Relaxed crystal structures

Li4BiFeTe2O12 (P1), relaxed in r2SCAN:
{"group": "P1", "cell": {"a": 5.132, "b": 5.421, "c": 7.492, "alpha": 85.57, "beta": 90, "gamma": 89.77}, "sites": [["Li", "1a", 0, 0, 0], ["Li", "1a", 0.0063, 1.0156, 0.5513], ["Li", "1a", 0.4956, 0.4673, 0.9954], ["Li", "1a", 0.5072, 0.4678, 0.5441], ["Bi", "1a", 0.5018, 0.9139, 0.2419], ["Fe", "1a", 0.0042, 0.4319, 0.7404], ["Te", "1a", 0.0024, 0.413, 0.2368], ["Te", "1a", 0.5027, 0.9136, 0.7375], ["O", "1a", 0.1296, 0.3814, 0.9989], ["O", "1a", 0.1526, 0.0863, 0.3032], ["O", "1a", 0.2106, 0.7229, 0.6649], ["O", "1a", 0.3072, 0.2043, 0.6715], ["O", "1a", 0.3271, 0.5626, 0.3014], ["O", "1a", 0.3623, 0.8806, 0.9799], ["O", "1a", 0.6502, 0.8963, 0.4965], ["O", "1a", 0.6783, 0.5999, 0.786], ["O", "1a", 0.7008, 0.2337, 0.1494], ["O", "1a", 0.8063, 0.0909, 0.7878], ["O", "1a", 0.8319, 0.7168, 0.1526], ["O", "1a", 0.873, 0.4003, 0.4717]]}

Li4FeSbTe2O12 (P1), relaxed in r2SCAN:
{"group": "P1", "cell": {"a": 5.082, "b": 5.357, "c": 7.399, "alpha": 85.94, "beta": 89.93, "gamma": 89.88}, "sites": [["Li", "1a", 0, 0, 0], ["Li", "1a", 0.0057, 0.019, 0.5411], ["Li", "1a", 0.502, 0.4642, 0.9941], ["Li", "1a", 0.5083, 0.4808, 0.5363], ["Fe", "1a", 0.0049, 0.4369, 0.736], ["Sb", "1a", 0.5038, 0.9179, 0.2362], ["Te", "1a", 0.0048, 0.4194, 0.2341], ["Te", "1a", 0.5032, 0.9218, 0.7333], ["O", "1a", 0.1289, 0.395, 0.9949], ["O", "1a", 0.1767, 0.0951, 0.2963], ["O", "1a", 0.206, 0.7339, 0.6626], ["O", "1a", 0.3118, 0.2168, 0.6682], ["O", "1a", 0.326, 0.5884, 0.2963], ["O", "1a", 0.3707, 0.8996, 0.9838], ["O", "1a", 0.6415, 0.903, 0.4826], ["O", "1a", 0.6751, 0.6057, 0.782], ["O", "1a", 0.7008, 0.2243, 0.1537], ["O", "1a", 0.8123, 0.0961, 0.7831], ["O", "1a", 0.817, 0.7224, 0.1547], ["O", "1a", 0.8767, 0.4022, 0.4706]]}

Li4Ni3Ti3O7(TeO6)(TeO3) (Cm), relaxed in r2SCAN:
{"group": "Cm", "cell": {"a": 10.135, "b": 5.916, "c": 9.99, "beta": 90.83}, "sites": [["Li", "2a", 0, 0, 0], ["Li", "2a", 0.0092, 0, 0.4921], ["Li", "2a", 0.3377, 0, 0.5847], ["Li", "2a", 0.6688, 0, 0.0746], ["Ni", "2a", 0.8316, 0, 0.7824], ["Ni", "4b", 0.4198, 0.2421, 0.2617], ["Ti", "2a", 0.1809, 0, 0.2577], ["Ti", "4b", 0.0977, 0.2603, 0.7662], ["Te", "2a", 0.3425, 0, 0.9977], ["Te", "2a", 0.6803, 0, 0.47], ["O", "2a", 0.006, 0, 0.6893], ["O", "2a", 0.0116, 0, 0.1793], ["O", "2a", 0.1735, 0, 0.8979], ["O", "2a", 0.3295, 0, 0.3738], ["O", "2a", 0.4847, 0, 0.1289], ["O", "2a", 0.5149, 0, 0.6694], ["O", "2a", 0.6604, 0, 0.8824], ["O", "2a", 0.8463, 0, 0.3834], ["O", "4b", 0.0988, 0.2506, 0.3693], ["O", "4b", 0.2417, 0.2512, 0.665], ["O", "4b", 0.2606, 0.2152, 0.1256], ["O", "4b", 0.4195, 0.2456, 0.9004]]}

LiGdCuTe4 (P4/nmm), relaxed in r2SCAN:
{"group": "P4/nmm", "origin": 2, "cell": {"a": 4.314, "c": 20.332}, "sites": [["Li", "2c", 0.25, 0.25, 0.0902], ["Gd", "2c", 0.25, 0.25, 0.6029], ["Cu", "2a", 0.75, 0.25, 0], ["Te", "2c", 0.25, 0.25, 0.4429], ["Te", "2c", 0.25, 0.25, 0.9205], ["Te", "4f", 0.75, 0.25, 0.272]]}

LiGdCuTe4 (Pmm2), relaxed in r2SCAN:
{"group": "Pmm2", "cell": {"a": 4.534, "b": 4.197, "c": 10.386}, "sites": [["Te", "1b", 0, 0.5, 0], ["Te", "1c", 0.5, 0, 0.0033], ["Gd", "1a", 0, 0, 0.2339], ["Te", "1d", 0.5, 0.5, 0.3362], ["Cu", "1b", 0, 0.5, 0.4985], ["Li", "1c", 0.5, 0, 0.522], ["Te", "1a", 0, 0, 0.6383]]}

Li4CoTeO6 (C2), relaxed in r2SCAN:
{"group": "C2", "cell": {"a": 5.227, "b": 8.837, "c": 5.143, "beta": 111.18}, "sites": [["Li", "2a", 0, 0, 0], ["Li", "2a", 0, 0.3244, 0], ["Li", "2a", 0, 0.6726, 0], ["Li", "2b", 0, 0.166, 0.5], ["Co", "2b", 0, 0.8368, 0.5], ["Te", "2b", 0, 0.4977, 0.5], ["O", "4c", 0.2258, 0.6545, 0.7354], ["O", "4c", 0.23, 0.4947, 0.2782], ["O", "4c", 0.2327, 0.3457, 0.7386]]}
